Relaxed crystal structures

HfTa2Fe3Sb3 (Imm2), relaxed in r2SCAN:
{"group": "Imm2", "cell": {"a": 4.229, "b": 12.68, "c": 5.97}, "sites": [["Hf", "2a", 0, 0, 0], ["Ta", "4d", 0, 0.333, 0.0061], ["Fe", "2b", 0, 0.5, 0.2404], ["Fe", "4d", 0, 0.1709, 0.2604], ["Sb", "2a", 0, 0, 0.4994], ["Sb", "4d", 0, 0.3339, 0.5069]]}

Cs3Fe4Co2As6 (Immm), relaxed in r2SCAN:
{"group": "Immm", "cell": {"a": 3.987, "b": 11.97, "c": 14.971}, "sites": [["Cs", "2a", 0, 0, 0], ["Cs", "4g", 0, 0.3345, 0], ["Co", "4j", 0.5, 0, 0.249], ["Fe", "8l", 0, 0.1696, 0.2495], ["As", "4i", 0, 0, 0.3344], ["As", "8l", 0, 0.3356, 0.3398]]}

CsFe2GeAs (I4mm), relaxed in r2SCAN:
{"group": "I4mm", "cell": {"a": 4.009, "c": 15.378}, "sites": [["Cs", "2a", 0, 0, 0], ["Fe", "4b", 0, 0.5, 0.253], ["As", "2a", 0, 0, 0.3389], ["Ge", "2a", 0, 0, 0.663]]}

LiFeAs (I-4m2), relaxed in r2SCAN:
{"group": "I-4m2", "cell": {"a": 4.175, "c": 5.634}, "sites": [["Li", "2a", 0, 0, 0], ["Fe", "2b", 0, 0, 0.5], ["As", "2c", 0, 0.5, 0.25]]}

SrFeCuAs2 (Cccm), relaxed in r2SCAN:
{"group": "Cccm", "cell": {"a": 12.369, "b": 5.672, "c": 5.668}, "sites": [["Sr", "4f", 0.25, 0.75, 0], ["Fe", "4a", 0, 0, 0.25], ["Cu", "4b", 0, 0.5, 0.25], ["As", "8l", 0.111, 0.241, 0]]}

LiSrFeAs2 (Cccm), relaxed in r2SCAN:
{"group": "Cccm", "cell": {"a": 12.503, "b": 5.858, "c": 5.7}, "sites": [["Sr", "4f", 0.25, 0.75, 0], ["Fe", "4a", 0, 0, 0.25], ["Li", "4b", 0, 0.5, 0.25], ["As", "8l", 0.1125, 0.2281, 0]]}

LiCaFeAs2 (Cccm), relaxed in r2SCAN:
{"group": "Cccm", "cell": {"a": 11.913, "b": 5.73, "c": 5.614}, "sites": [["Ca", "4f", 0.25, 0.75, 0], ["Fe", "4a", 0, 0, 0.25], ["Li", "4b", 0, 0.5, 0.25], ["As", "8l", 0.1192, 0.2325, 0]]}

Li2Ba3Fe4As6 (Fmmm), relaxed in r2SCAN:
{"group": "Fmmm", "cell": {"a": 13.123, "b": 17.522, "c": 5.81}, "sites": [["Ba", "4a", 0, 0, 0], ["Ba", "8h", 0, 0.334, 0], ["Li", "8f", 0.25, 0.25, 0.25], ["Fe", "16k", 0.25, 0.0795, 0.25], ["As", "8g", 0.3557, 0, 0], ["As", "16o", 0.355, 0.3429, 0]]}

Li2Ba3Fe4As6 (C2/m), relaxed in r2SCAN:
{"group": "C2/m", "cell": {"a": 17.502, "b": 5.816, "c": 7.192, "beta": 114.12}, "sites": [["Ba", "2c", 0, 0, 0.5], ["Ba", "4i", 0.3355, 0, 0.5135], ["Li", "4g", 0, 0.2495, 0], ["Fe", "8j", 0.1717, 0.2502, 0.0005], ["As", "4i", 0.7864, 0, 0.2129], ["As", "4i", 0.1292, 0, 0.2111], ["As", "4i", 0.441, 0, 0.2108]]}

Li2Ba3Fe4As6 (C2/m), relaxed in r2SCAN:
{"group": "C2/m", "cell": {"a": 7.374, "b": 12.639, "c": 7.652, "beta": 87.88}, "sites": [["Ba", "2a", 0, 0, 0], ["Ba", "4g", 0, 0.3392, 0], ["Li", "4i", 0.3444, 0, 0.6136], ["Fe", "8j", 0.3475, 0.3335, 0.6058], ["As", "4i", 0.3005, 0, 0.2894], ["As", "8j", 0.3321, 0.3226, 0.2906]]}

Li2Ba3Fe4As6 (Immm), relaxed in r2SCAN:
{"group": "Immm", "cell": {"a": 4.103, "b": 12.304, "c": 13.113}, "sites": [["Ba", "2a", 0, 0, 0], ["Ba", "4g", 0, 0.342, 0], ["Li", "4j", 0.5, 0, 0.2448], ["Fe", "8l", 0, 0.1688, 0.2479], ["As", "4i", 0, 0, 0.3494], ["As", "8l", 0, 0.3267, 0.3578]]}
